Relaxed point defects in NbO2 (I41/a)

Each is one defect in a periodic cell, named by the atoms that it adds and removes. Nearby atoms may have rearranged, and its site needn't be the most stable one. Unless it was free, the lattice is the bulk crystal's, which may come from another functional.

Zr in place of one Nb atom (Nb31O64Zr, charge -1), loosely relaxed in r2SCAN:
96
Lattice="-6.864 -6.864 -2.9952 -6.864 6.864 -2.9952 0 0 -11.9806" pbc="T T T"
O -11.992 0.339 -16.638
O -10.641 -1.634 -15.007
Zr -12.191 1.469 -14.967
O -10.08 1.685 -14.984
O -7.034 -5.042 -14.913
O -7.013 1.711 -14.871
Nb -8.694 -1.69 -14.798
Nb -5.11 -1.793 -13.669
Nb -8.588 1.89 -13.64
Nb -5.125 5.086 -13.63
O -5.117 0.247 -13.527
O -5.158 3.127 -13.501
O -8.661 -3.241 -13.397
O -8.595 -0.154 -13.422
O -11.983 0.227 -13.358
O -8.574 3.823 -13.43
O -5.161 -3.781 -13.263
Nb -11.974 -1.747 -13.282
Nb -8.41 -1.684 -12.128
Nb -1.834 -1.696 -12.146
O -7.335 -5.195 -11.956
O -3.759 -1.762 -11.958
O -6.488 -1.734 -11.958
O -9.964 1.736 -12.005
O -7.231 1.679 -11.992
O -3.269 1.732 -12.045
O -6.487 5.314 -12.004
O -10.449 -1.754 -11.911
Nb -5.309 1.606 -11.943
Nb -11.888 1.674 -11.801
Nb -8.421 5.193 -11.829
O -5.157 3.196 -10.713
Nb -1.756 1.606 -10.643
O -8.557 3.606 -10.624
O -5.149 -3.829 -10.483
O -8.604 -3.051 -10.469
O -8.601 -0.308 -10.509
O -1.789 -0.33 -10.467
O -12.023 0.106 -10.496
O -5.137 0.161 -10.526
Nb -8.609 -4.965 -10.331
Nb -5.128 -1.914 -10.336
Nb -8.622 1.622 -10.317
Nb -5.039 1.728 -9.194
O -7.052 -5.147 -9.085
O -6.699 -1.682 -9.095
O -10.642 -1.698 -8.995
O -3.624 -1.701 -8.978
O -3.126 1.72 -8.951
O -7.044 1.77 -8.961
O -6.685 5.022 -8.975
O -10.155 1.709 -8.934
Nb -8.704 -1.652 -8.806
Nb -8.593 1.883 -7.653
Nb -5.183 -1.582 -7.639
Nb -5.139 4.926 -7.644
O -5.234 -3.623 -7.471
O -8.533 -3.241 -7.507
O -5.17 0.343 -7.529
O -1.761 -0.193 -7.448
O -8.611 -0.123 -7.409
O -12.015 0.408 -7.425
O -5.105 3.006 -7.436
O -8.573 3.81 -7.439
Nb -12.011 -1.532 -7.346
Nb -5.314 -5.204 -6.214
Nb -8.43 -1.695 -6.156
Nb -1.865 -1.756 -6.144
O -7.247 -5.187 -5.953
O -3.793 -1.78 -6.018
O -10.468 -1.704 -5.958
O -7.213 1.702 -6.038
O -3.248 1.678 -5.996
O -6.47 5.175 -6.011
O -6.505 -1.691 -5.942
O -9.943 1.824 -5.944
Nb -5.296 1.693 -5.796
Nb -8.431 5.184 -5.81
O -5.166 -3.811 -4.695
O -1.643 -0.359 -4.572
Nb -1.701 1.579 -4.623
O -8.6 -3.044 -4.524
O -8.562 -0.329 -4.507
O -5.115 0.153 -4.471
O -5.146 3.269 -4.493
O -8.488 3.62 -4.54
Nb -8.569 -4.966 -4.309
Nb -5.135 -1.864 -4.289
Nb -8.528 1.594 -4.316
Nb -4.996 1.703 -3.158
O -3.528 -1.682 -3.062
Nb -4.991 -4.838 -3.007
O -6.72 -1.766 -3.032
O -3.042 1.726 -2.983
O -6.681 5.168 -2.932
O -1.672 -0.139 -1.498

Zr in place of one Nb atom (Nb31O64Zr, charge +1), loosely relaxed in r2SCAN:
96
Lattice="-6.864 -6.864 -2.9952 -6.864 6.864 -2.9952 0 0 -11.9806" pbc="T T T"
O -11.982 0.108 -16.354
O -10.57 -1.763 -14.974
O -7.048 1.842 -14.966
Nb -8.635 -1.729 -14.88
O -10.12 1.709 -14.905
O -6.753 5.125 -14.897
Zr -5.151 -1.604 -13.56
Nb -8.582 1.87 -13.629
Nb -5.179 4.989 -13.62
O -5.133 -3.686 -13.47
O -8.466 -0.177 -13.508
O -11.983 0.29 -13.473
O -5.147 0.439 -13.454
O -8.654 3.81 -13.484
O -8.44 -3.25 -13.426
O -5.148 3.055 -13.397
Nb -11.954 -1.65 -13.298
Nb -8.448 -1.689 -12.172
Nb -1.855 -1.699 -12.185
Nb -5.298 -5.195 -12.123
O -9.95 1.661 -12.028
O -7.242 1.725 -11.966
O -3.243 1.725 -11.986
O -6.519 5.154 -11.963
O -7.224 -5.193 -11.945
O -10.409 -1.712 -11.9
O -6.472 -1.675 -11.896
O -3.808 -1.693 -11.907
Nb -8.437 5.166 -11.906
Nb -11.879 1.662 -11.806
Nb -5.314 1.663 -11.799
Nb -1.68 1.609 -10.674
O -8.537 -3.069 -10.552
O -5.158 3.241 -10.625
O -8.662 3.629 -10.587
O -5.136 -3.781 -10.492
O -8.557 -0.326 -10.496
O -1.759 -0.333 -10.495
O -11.995 0.145 -10.404
O -5.152 0.24 -10.405
Nb -8.594 -5.003 -10.339
Nb -5.15 -1.871 -10.286
Nb -8.637 1.604 -10.308
O -7.024 -5.18 -9.1
O -3.088 1.816 -9.053
O -10.624 -1.752 -8.966
O -6.59 -1.735 -8.98
O -3.724 -1.704 -8.978
O -7.062 1.842 -9.039
Nb -5.008 1.825 -9.03
Nb -8.714 -1.737 -8.897
O -10.133 1.774 -8.886
O -6.656 5.148 -8.91
O -5.14 -3.601 -7.569
O -8.521 -0.177 -7.581
O -1.796 -0.156 -7.622
Nb -8.574 1.892 -7.618
Nb -5.12 4.99 -7.624
O -8.493 -3.251 -7.468
O -11.998 0.299 -7.549
O -5.161 0.36 -7.543
O -8.583 3.815 -7.535
Nb -5.152 -1.584 -7.37
Nb -12.088 -1.613 -7.334
O -5.143 3.041 -7.34
Nb -8.599 -1.683 -6.229
Nb -1.707 -1.678 -6.238
Nb -5.284 -5.141 -6.145
O -7.21 -5.155 -5.967
O -9.941 1.648 -6.033
O -7.22 1.656 -6.007
O -3.266 1.658 -6.016
O -6.566 5.128 -6.005
O -10.528 -1.741 -5.945
O -6.643 -1.68 -5.926
O -3.654 -1.691 -5.935
Nb -8.53 5.159 -5.894
Nb -11.878 1.625 -5.807
Nb -5.295 1.646 -5.765
Nb -1.687 1.592 -4.678
O -8.573 -3.06 -4.58
Nb -5.149 -1.897 -4.625
O -5.157 3.232 -4.564
O -8.658 3.605 -4.585
O -8.602 -0.341 -4.53
O -1.707 -0.33 -4.507
O -5.154 -3.804 -4.423
Nb -8.585 -4.981 -4.345
O -5.14 0.158 -4.334
Nb -8.6 1.586 -4.312
O -7.017 -5.23 -3.106
Nb -4.994 1.742 -3.078
O -6.576 -1.756 -3.042
O -3.726 -1.746 -3.046
O -3.066 1.797 -3.043
O -1.803 -0.166 -1.593

Zr in place of one Nb atom (Nb31O64Zr, atomic moments summing to 0.9 μB), loosely relaxed in r2SCAN:
96
Lattice="-6.864 -6.864 -2.9952 -6.864 6.864 -2.9952 0 0 -11.9806" pbc="T T T"
O -11.974 0.116 -16.376
O -7.057 1.842 -15.039
O -10.597 -1.77 -14.942
O -10.138 1.682 -14.882
Nb -8.596 -1.729 -14.845
Nb -5.093 5.004 -13.674
Nb -8.571 1.877 -13.644
O -5.154 -3.662 -13.507
Zr -5.201 -1.553 -13.45
O -8.493 -0.157 -13.493
O -5.176 0.466 -13.493
O -8.574 3.811 -13.474
O -8.523 -3.291 -13.41
Nb -12.027 -1.583 -13.421
O -12.054 0.336 -13.384
O -5.124 3.074 -13.393
Nb -8.489 -1.705 -12.178
Nb -1.811 -1.699 -12.159
Nb -5.291 -5.166 -12.149
O -6.459 5.116 -12.059
O -7.219 -5.178 -11.95
O -10.506 -1.716 -11.999
O -9.946 1.735 -12.018
O -7.232 1.724 -11.985
O -3.261 1.737 -11.997
O -6.529 -1.729 -11.891
O -3.751 -1.723 -11.949
Nb -5.302 1.73 -11.789
Nb -11.875 1.76 -11.811
Nb -8.405 5.162 -11.838
Nb -1.696 1.596 -10.661
O -5.144 0.141 -10.573
O -5.126 -3.789 -10.534
O -8.615 -3.05 -10.527
O -8.614 -0.342 -10.521
O -1.701 -0.35 -10.468
O -12.014 0.17 -10.505
O -8.583 3.601 -10.548
O -5.209 3.232 -10.378
Nb -8.588 -4.985 -10.334
Nb -5.129 -1.873 -10.288
Nb -8.599 1.585 -10.321
O -7.023 -5.061 -9.072
Nb -5.004 1.63 -9.12
O -10.644 -1.709 -9.018
O -6.686 -1.715 -9.012
O -3.571 -1.733 -9.017
O -3.084 1.695 -8.988
Nb -8.715 -1.707 -8.851
O -10.135 1.714 -8.931
O -7.045 1.663 -8.947
O -6.677 5.135 -8.868
Nb -5.12 -1.617 -7.669
Nb -8.592 1.877 -7.653
O -1.716 -0.148 -7.551
Nb -5.125 4.977 -7.642
O -8.493 -3.24 -7.455
O -8.548 -0.167 -7.478
O -12.001 0.296 -7.544
O -5.157 3.044 -7.487
O -8.628 3.805 -7.481
O -5.146 -3.59 -7.354
O -5.106 0.317 -7.417
Nb -12.022 -1.634 -7.332
Nb -8.444 -1.692 -6.179
Nb -1.736 -1.699 -6.2
Nb -5.306 -5.194 -6.147
O -7.233 -5.185 -5.957
O -10.428 -1.725 -6.003
O -6.475 -1.664 -5.957
O -3.73 -1.696 -5.978
O -9.959 1.671 -6.049
O -7.242 1.718 -5.994
O -3.252 1.745 -6.003
O -6.548 5.165 -6.025
Nb -8.479 5.164 -5.872
Nb -11.887 1.626 -5.817
Nb -5.313 1.674 -5.825
Nb -1.689 1.595 -4.678
O -8.542 -3.064 -4.551
O -5.161 3.26 -4.647
O -8.685 3.624 -4.58
O -5.152 -3.817 -4.467
Nb -5.072 -1.898 -4.518
O -8.585 -0.336 -4.514
O -1.743 -0.329 -4.496
O -5.14 0.223 -4.415
Nb -8.595 -4.993 -4.338
Nb -8.639 1.592 -4.338
O -7.031 -5.223 -3.094
O -6.519 -1.721 -3.108
Nb -5 1.792 -3.09
O -3.072 1.816 -3.057
O -3.754 -1.694 -3.038
O -6.693 5.134 -2.934
O -1.826 -0.165 -1.582

One interstitial H atom (HNb32O64, charge +1), loosely relaxed in r2SCAN:
97
Lattice="-6.864 -6.864 -2.9952 -6.864 6.864 -2.9952 0 0 -11.9806" pbc="T T T"
O -12.014 0.163 -16.428
O -10.615 -1.693 -14.986
O -10.127 1.697 -14.951
O -7.032 1.742 -14.902
Nb -8.691 -1.723 -14.803
Nb -5.128 -1.576 -13.646
Nb -8.601 1.869 -13.646
Nb -5.101 4.992 -13.639
O -5.14 0.346 -13.464
O -12.006 0.369 -13.468
O -5.103 3.061 -13.46
O -5.137 -3.6 -13.428
O -8.629 -3.287 -13.383
O -8.572 -0.169 -13.437
O -8.624 3.804 -13.438
Nb -11.973 -1.554 -13.302
Nb -1.825 -1.716 -12.158
Nb -5.305 -5.153 -12.139
Nb -8.397 -1.706 -12.137
O -3.753 -1.714 -11.974
O -7.231 1.733 -12.049
O -3.223 1.703 -11.984
O -6.443 5.156 -11.99
O -7.235 -5.138 -11.95
O -10.441 -1.668 -11.927
O -6.47 -1.722 -11.943
O -9.917 1.723 -11.945
Nb -11.849 1.741 -11.806
Nb -5.294 1.716 -11.83
Nb -8.36 5.14 -11.837
Nb -1.618 1.594 -10.708
O -5.09 -3.801 -10.506
O -8.636 -3.08 -10.54
O -8.53 -0.339 -10.484
O -1.669 -0.332 -10.479
O -12 0.19 -10.46
O -5.13 0.176 -10.515
O -5.073 3.277 -10.53
O -8.53 3.612 -10.513
Nb -8.558 -4.99 -10.282
Nb -5.098 -1.868 -10.325
Nb -8.506 1.576 -10.348
Nb -5.233 1.743 -9.177
O -6.682 -1.758 -9.072
O -7.019 -5.097 -9
O -10.619 -1.711 -8.998
O -3.568 -1.587 -8.994
O -3.121 1.451 -9.005
O -10.085 1.7 -9.037
H -3.138 0.47 -8.923
O -6.664 5.121 -8.925
Nb -8.69 -1.747 -8.808
O -7.105 1.727 -8.779
Nb -5.144 -1.593 -7.659
Nb -8.685 1.885 -7.589
Nb -5.108 5.005 -7.635
O -8.58 -0.172 -7.488
O -1.679 -0.161 -7.55
O -11.965 0.341 -7.515
O -5.162 0.339 -7.497
O -5.078 3.062 -7.504
O -8.594 3.806 -7.482
O -5.129 -3.595 -7.389
O -8.577 -3.271 -7.388
Nb -12 -1.587 -7.318
Nb -8.401 -1.694 -6.152
Nb -1.827 -1.684 -6.163
Nb -5.308 -5.16 -6.134
O -7.23 -5.157 -5.991
O -10.448 -1.711 -5.969
O -6.476 -1.715 -5.959
O -3.754 -1.7 -5.996
O -9.958 1.694 -5.978
O -7.252 1.718 -6.022
O -3.262 1.692 -6.031
O -6.469 5.165 -6.023
Nb -5.311 1.702 -5.854
Nb -11.906 1.708 -5.811
Nb -8.402 5.16 -5.831
Nb -1.726 1.582 -4.658
O -5.145 0.167 -4.553
O -5.14 3.261 -4.576
O -8.566 3.597 -4.569
O -5.06 -3.806 -4.524
O -8.588 -3.055 -4.52
O -8.566 -0.346 -4.499
O -1.694 -0.345 -4.477
Nb -8.614 -4.983 -4.378
Nb -5.11 -1.869 -4.337
Nb -8.577 1.582 -4.315
O -7.008 -5.117 -3.169
Nb -5.035 1.715 -3.182
O -6.676 -1.757 -3.066
O -3.582 -1.698 -3.029
O -3.1 1.696 -2.99
O -6.677 5.101 -2.918
O -1.689 -0.167 -1.536

One interstitial H atom (HNb32O64, charge -1), loosely relaxed in r2SCAN:
97
Lattice="-6.864 -6.864 -2.9952 -6.864 6.864 -2.9952 0 0 -11.9806" pbc="T T T"
O -12.095 0.375 -16.606
O -10.698 -1.258 -15.172
O -7.034 -5.045 -14.957
Nb -12.157 1.344 -14.967
O -10.104 1.676 -14.964
O -7.032 1.736 -14.854
Nb -8.838 -1.862 -14.788
H -10.221 -2.892 -13.903
Nb -5.116 4.977 -13.67
Nb -8.584 -5.139 -13.615
Nb -5.146 -1.895 -13.649
O -5.14 0.226 -13.571
Nb -8.598 1.865 -13.614
O -8.552 -0.251 -13.525
O -5.116 3.071 -13.46
O -8.589 3.807 -13.468
O -12.009 0.216 -13.392
O -5.178 -3.838 -13.178
O -8.206 -3.231 -13.193
Nb -1.827 -1.66 -12.141
Nb -8.41 -1.632 -12.063
Nb -5.322 1.348 -11.978
O -7.254 1.597 -12.024
O -3.307 1.642 -11.965
O -9.963 1.663 -12.026
O -6.442 5.217 -12.011
O -7.208 -5.281 -11.877
O -3.775 -1.683 -11.94
O -6.432 -1.534 -11.906
Nb -8.385 5.235 -11.879
O -10.37 -1.586 -11.841
Nb -11.896 1.678 -11.824
O -5.338 2.966 -10.772
O -8.581 3.632 -10.72
O -5.158 -3.83 -10.49
O -8.559 -3.06 -10.459
O -1.707 -0.27 -10.466
O -12.121 0.125 -10.542
O -8.536 -0.264 -10.444
O -5.14 0.321 -10.374
Nb -4.941 4.922 -10.403
Nb -8.602 -4.988 -10.29
Nb -5.129 -1.922 -10.324
Nb -8.634 1.684 -10.307
O -6.686 -1.682 -9.069
O -6.661 4.909 -9.128
O -7.072 -5.15 -9.028
O -10.659 -1.677 -9.032
O -3.613 -1.663 -8.985
O -7.066 1.791 -8.97
O -3.11 1.803 -8.981
Nb -5.038 2.012 -9.014
O -10.186 1.691 -8.933
Nb -8.707 -1.65 -8.801
Nb -8.618 1.887 -7.658
Nb -5.136 4.981 -7.747
Nb -5.154 -1.536 -7.62
O -5.23 -3.616 -7.512
O -8.567 -3.239 -7.513
O -1.749 -0.213 -7.457
O -5.169 0.4 -7.535
Nb -12.044 -1.515 -7.415
O -8.616 -0.119 -7.423
O -12.04 0.419 -7.413
O -8.587 3.815 -7.402
O -5.128 3.05 -7.304
Nb -5.329 -5.187 -6.232
Nb -8.43 -1.689 -6.157
Nb -1.809 -1.8 -6.127
O -6.492 5.169 -6.069
O -3.771 -1.804 -6.035
O -10.496 -1.658 -6.016
O -7.237 1.703 -6.028
O -3.267 1.675 -5.997
O -7.266 -5.133 -5.936
O -6.507 -1.7 -5.942
O -9.967 1.796 -5.918
Nb -5.316 1.685 -5.759
Nb -8.444 5.184 -5.791
O -5.172 -3.811 -4.693
O -8.718 -3.031 -4.559
O -1.647 -0.369 -4.593
Nb -1.738 1.577 -4.583
O -8.54 -0.354 -4.47
O -5.13 0.126 -4.462
O -5.173 3.272 -4.469
O -8.514 3.624 -4.49
Nb -8.612 -4.967 -4.269
Nb -5.169 -1.883 -4.256
Nb -8.544 1.558 -4.328
Nb -5.026 1.697 -3.166
Nb -5.018 -4.818 -2.98
O -6.769 -1.823 -2.98
O -3.557 -1.687 -3.02
O -3.079 1.716 -2.955
O -6.68 5.196 -2.915
O -1.688 -0.115 -1.499

One interstitial H atom (HNb32O64, charge +1), loosely relaxed in HSE06:
97
Lattice="-6.864 -6.864 -2.9952 -6.864 6.864 -2.9952 0 0 -11.9806" pbc="T T T"
O -12.019 0.18 -16.429
O -10.616 -1.7 -14.981
O -10.106 1.706 -14.947
O -7.03 1.735 -14.932
Nb -8.7 -1.73 -14.798
Nb -5.125 -1.567 -13.654
Nb -8.575 1.861 -13.648
Nb -5.115 5 -13.642
O -5.154 0.349 -13.481
O -11.998 0.363 -13.46
O -5.124 3.075 -13.48
O -8.602 3.791 -13.454
O -5.14 -3.603 -13.435
O -8.618 -3.286 -13.393
O -8.567 -0.186 -13.445
Nb -11.972 -1.549 -13.296
Nb -1.835 -1.71 -12.164
Nb -5.293 -5.143 -12.133
Nb -8.4 -1.719 -12.138
O -7.208 -5.135 -11.966
O -6.48 -1.717 -11.953
O -3.756 -1.706 -11.979
O -9.924 1.715 -11.962
O -7.22 1.729 -12.011
O -3.227 1.708 -12.008
O -6.457 5.149 -11.972
O -10.447 -1.68 -11.931
Nb -11.847 1.722 -11.786
Nb -5.298 1.721 -11.847
Nb -8.37 5.13 -11.834
Nb -1.643 1.585 -10.719
O -5.09 -3.786 -10.477
O -8.614 -3.094 -10.524
O -8.53 -0.339 -10.478
O -1.669 -0.331 -10.473
O -5.118 0.198 -10.522
O -5.068 3.258 -10.524
O -8.536 3.606 -10.506
O -12.011 0.184 -10.445
Nb -8.54 -4.995 -10.279
Nb -5.113 -1.868 -10.326
Nb -8.586 1.565 -10.331
Nb -5.216 1.742 -9.191
O -7.017 -5.117 -8.995
O -10.621 -1.709 -8.995
O -6.674 -1.736 -9.046
O -3.582 -1.608 -9
O -3.111 1.458 -8.994
O -10.121 1.705 -8.982
O -6.661 5.121 -8.957
H -3.12 0.485 -8.896
Nb -8.703 -1.727 -8.802
O -7.089 1.731 -8.85
Nb -5.143 -1.578 -7.665
Nb -8.652 1.884 -7.608
Nb -5.121 5.003 -7.644
O -8.57 -0.175 -7.475
O -1.681 -0.174 -7.545
O -11.995 0.344 -7.497
O -5.155 0.348 -7.508
O -5.075 3.065 -7.52
O -8.594 3.8 -7.495
O -5.134 -3.601 -7.432
O -8.567 -3.26 -7.433
Nb -11.997 -1.572 -7.314
Nb -8.408 -1.705 -6.155
Nb -1.842 -1.698 -6.174
Nb -5.31 -5.147 -6.138
O -7.231 -5.149 -5.992
O -10.457 -1.712 -5.962
O -6.489 -1.716 -5.975
O -3.759 -1.704 -6.001
O -9.953 1.698 -5.985
O -7.231 1.731 -6.014
O -3.238 1.699 -6.019
O -6.483 5.142 -6.011
Nb -5.301 1.712 -5.856
Nb -11.882 1.714 -5.799
Nb -8.407 5.152 -5.828
Nb -1.716 1.57 -4.662
O -5.137 3.257 -4.555
O -5.096 -3.791 -4.508
O -8.58 -3.064 -4.508
O -1.685 -0.35 -4.491
O -8.557 -0.349 -4.485
O -5.15 0.18 -4.548
O -8.569 3.607 -4.535
Nb -8.593 -4.985 -4.37
Nb -5.125 -1.865 -4.334
Nb -8.572 1.569 -4.317
Nb -5.012 1.717 -3.199
O -7.014 -5.119 -3.107
O -6.671 -1.753 -3.036
O -3.593 -1.703 -3.031
O -3.089 1.7 -2.997
O -6.67 5.123 -2.946
O -1.685 -0.177 -1.536

One interstitial H atom (HNb32O64, atomic moments summing to 0.9 μB), loosely relaxed in HSE06:
97
Lattice="-6.864 -6.864 -2.9952 -6.864 6.864 -2.9952 0 0 -11.9806" pbc="T T T"
O -12.077 0.38 -16.565
O -10.719 -1.427 -15.169
O -7.033 -5.094 -14.993
Nb -12.175 1.392 -14.976
O -10.115 1.695 -14.946
O -7.043 1.706 -14.922
Nb -8.819 -1.816 -14.744
Nb -5.176 -1.891 -13.674
Nb -5.163 4.98 -13.7
H -10.239 -2.788 -13.609
O -5.144 0.249 -13.558
Nb -8.583 1.858 -13.634
O -8.572 -0.237 -13.486
O -5.163 3.067 -13.498
O -8.572 3.792 -13.477
Nb -11.815 -1.909 -13.419
O -11.989 0.259 -13.43
O -8.246 -3.293 -13.28
O -5.18 -3.821 -13.196
Nb -8.44 -1.701 -12.09
Nb -1.877 -1.69 -12.15
O -3.806 -1.679 -11.957
Nb -5.324 1.395 -12.012
O -7.238 1.617 -12.017
O -9.935 1.688 -11.997
O -3.275 1.713 -11.984
O -6.46 5.189 -11.999
O -7.203 -5.247 -11.9
O -6.488 -1.585 -11.936
O -10.443 -1.474 -11.814
Nb -11.854 1.694 -11.82
Nb -8.405 5.174 -11.836
O -5.338 2.998 -10.78
Nb -1.71 1.633 -10.656
O -8.563 3.615 -10.567
O -5.169 -3.801 -10.465
O -8.603 -3.061 -10.467
O -1.699 -0.303 -10.466
O -12.097 0.158 -10.509
O -8.521 -0.319 -10.434
O -5.144 0.364 -10.438
Nb -8.59 -5.002 -10.295
Nb -5.157 -1.898 -10.323
Nb -8.591 1.595 -10.301
O -6.608 5.045 -9.057
O -7.056 -5.132 -9.018
O -10.658 -1.701 -9.007
O -6.683 -1.695 -9
O -3.609 -1.688 -9.029
O -10.13 1.703 -8.958
O -7.051 1.764 -8.963
O -3.121 1.816 -9.017
Nb -5.011 2.061 -9.031
Nb -8.721 -1.692 -8.777
Nb -5.141 4.998 -7.687
Nb -5.122 -1.51 -7.644
O -5.13 0.416 -7.55
Nb -8.596 1.862 -7.644
O -5.155 -3.612 -7.519
O -1.749 -0.174 -7.52
O -12.008 0.426 -7.453
O -8.569 3.782 -7.477
O -8.578 -3.245 -7.447
Nb -12.042 -1.496 -7.374
O -8.612 -0.166 -7.404
O -5.137 3.061 -7.313
Nb -5.317 -5.16 -6.229
Nb -1.822 -1.723 -6.167
Nb -8.425 -1.713 -6.112
O -7.234 -5.128 -5.974
O -10.514 -1.691 -6.019
O -6.506 -1.702 -5.991
O -3.746 -1.73 -6.004
O -7.236 1.692 -5.993
O -3.261 1.692 -5.994
O -6.492 5.133 -6.041
O -9.984 1.791 -5.945
Nb -5.322 1.686 -5.77
Nb -8.457 5.145 -5.815
O -5.149 -3.796 -4.693
Nb -1.718 1.567 -4.648
O -8.687 -3.077 -4.514
O -8.592 -0.37 -4.454
O -1.648 -0.362 -4.518
O -5.145 0.145 -4.463
O -5.164 3.251 -4.488
O -8.552 3.614 -4.483
Nb -8.59 -5.004 -4.319
Nb -5.172 -1.874 -4.257
Nb -8.584 1.542 -4.305
Nb -4.994 1.707 -3.179
Nb -5.017 -4.802 -2.983
O -6.78 -1.792 -2.996
O -3.566 -1.72 -3.013
O -3.075 1.696 -2.988
O -6.707 5.204 -2.982
O -1.701 -0.164 -1.534

One interstitial H atom (HNb32O64, charge -1), loosely relaxed in HSE06:
97
Lattice="-6.864 -6.864 -2.9952 -6.864 6.864 -2.9952 0 0 -11.9806" pbc="T T T"
O -12.105 0.404 -16.585
O -10.72 -1.286 -15.175
O -7.039 -5.081 -15
Nb -12.17 1.37 -14.97
O -10.119 1.695 -14.944
O -7.043 1.726 -14.923
Nb -8.855 -1.815 -14.762
H -10.233 -2.841 -13.833
Nb -5.176 -1.891 -13.668
Nb -5.143 4.991 -13.674
Nb -8.584 1.853 -13.633
O -8.55 -0.233 -13.5
O -5.148 0.258 -13.547
O -5.141 3.08 -13.49
O -8.576 3.789 -13.477
O -12.013 0.254 -13.405
O -8.23 -3.285 -13.275
O -5.18 -3.825 -13.185
Nb -8.43 -1.695 -12.11
Nb -1.865 -1.683 -12.147
Nb -5.32 1.39 -11.975
O -7.237 1.62 -12.019
O -9.938 1.668 -12.003
O -3.278 1.686 -11.989
O -6.459 5.206 -12.004
O -7.198 -5.251 -11.899
O -3.794 -1.685 -11.948
O -6.462 -1.581 -11.915
O -10.372 -1.571 -11.828
Nb -11.856 1.69 -11.816
Nb -8.392 5.179 -11.844
O -5.323 2.99 -10.77
Nb -1.712 1.656 -10.654
O -8.589 3.606 -10.603
O -5.164 -3.815 -10.461
O -8.553 -3.067 -10.459
O -1.698 -0.29 -10.469
O -12.082 0.148 -10.524
O -8.514 -0.311 -10.44
O -5.139 0.344 -10.413
Nb -4.961 4.946 -10.36
Nb -8.589 -4.997 -10.295
Nb -5.151 -1.908 -10.313
Nb -8.594 1.603 -10.299
O -6.677 4.967 -9.061
O -7.056 -5.143 -9.013
O -10.647 -1.692 -8.999
O -6.672 -1.69 -8.99
O -3.603 -1.681 -9.022
O -10.138 1.698 -8.955
O -7.057 1.768 -8.963
O -3.116 1.825 -9.014
Nb -5.017 2.049 -9.013
Nb -8.729 -1.691 -8.791
Nb -5.14 4.991 -7.731
Nb -5.113 -1.516 -7.634
Nb -8.602 1.869 -7.644
O -5.161 -3.619 -7.514
O -8.574 -3.245 -7.457
O -1.751 -0.174 -7.52
O -5.133 0.412 -7.526
O -8.597 3.778 -7.46
Nb -12.046 -1.5 -7.367
O -8.603 -0.16 -7.419
O -12.013 0.422 -7.449
O -5.134 3.057 -7.302
Nb -5.32 -5.173 -6.226
Nb -1.818 -1.732 -6.18
Nb -8.426 -1.707 -6.13
O -7.238 -5.134 -5.973
O -10.505 -1.681 -6.015
O -6.509 -1.705 -5.985
O -3.764 -1.75 -5.988
O -7.236 1.703 -5.994
O -3.261 1.695 -5.992
O -6.51 5.15 -6.031
O -9.989 1.789 -5.946
Nb -5.323 1.693 -5.759
Nb -8.452 5.152 -5.814
O -5.168 -3.801 -4.692
Nb -1.72 1.565 -4.649
O -8.701 -3.066 -4.526
O -8.574 -0.352 -4.483
O -1.662 -0.36 -4.529
O -5.15 0.148 -4.453
O -5.161 3.254 -4.476
O -8.558 3.619 -4.485
Nb -8.596 -4.995 -4.314
Nb -8.585 1.549 -4.304
Nb -5.178 -1.877 -4.249
Nb -4.997 1.707 -3.163
Nb -5.021 -4.793 -2.977
O -6.783 -1.792 -2.987
O -3.572 -1.706 -3.008
O -3.075 1.703 -2.992
O -6.701 5.2 -2.957
O -1.705 -0.154 -1.528
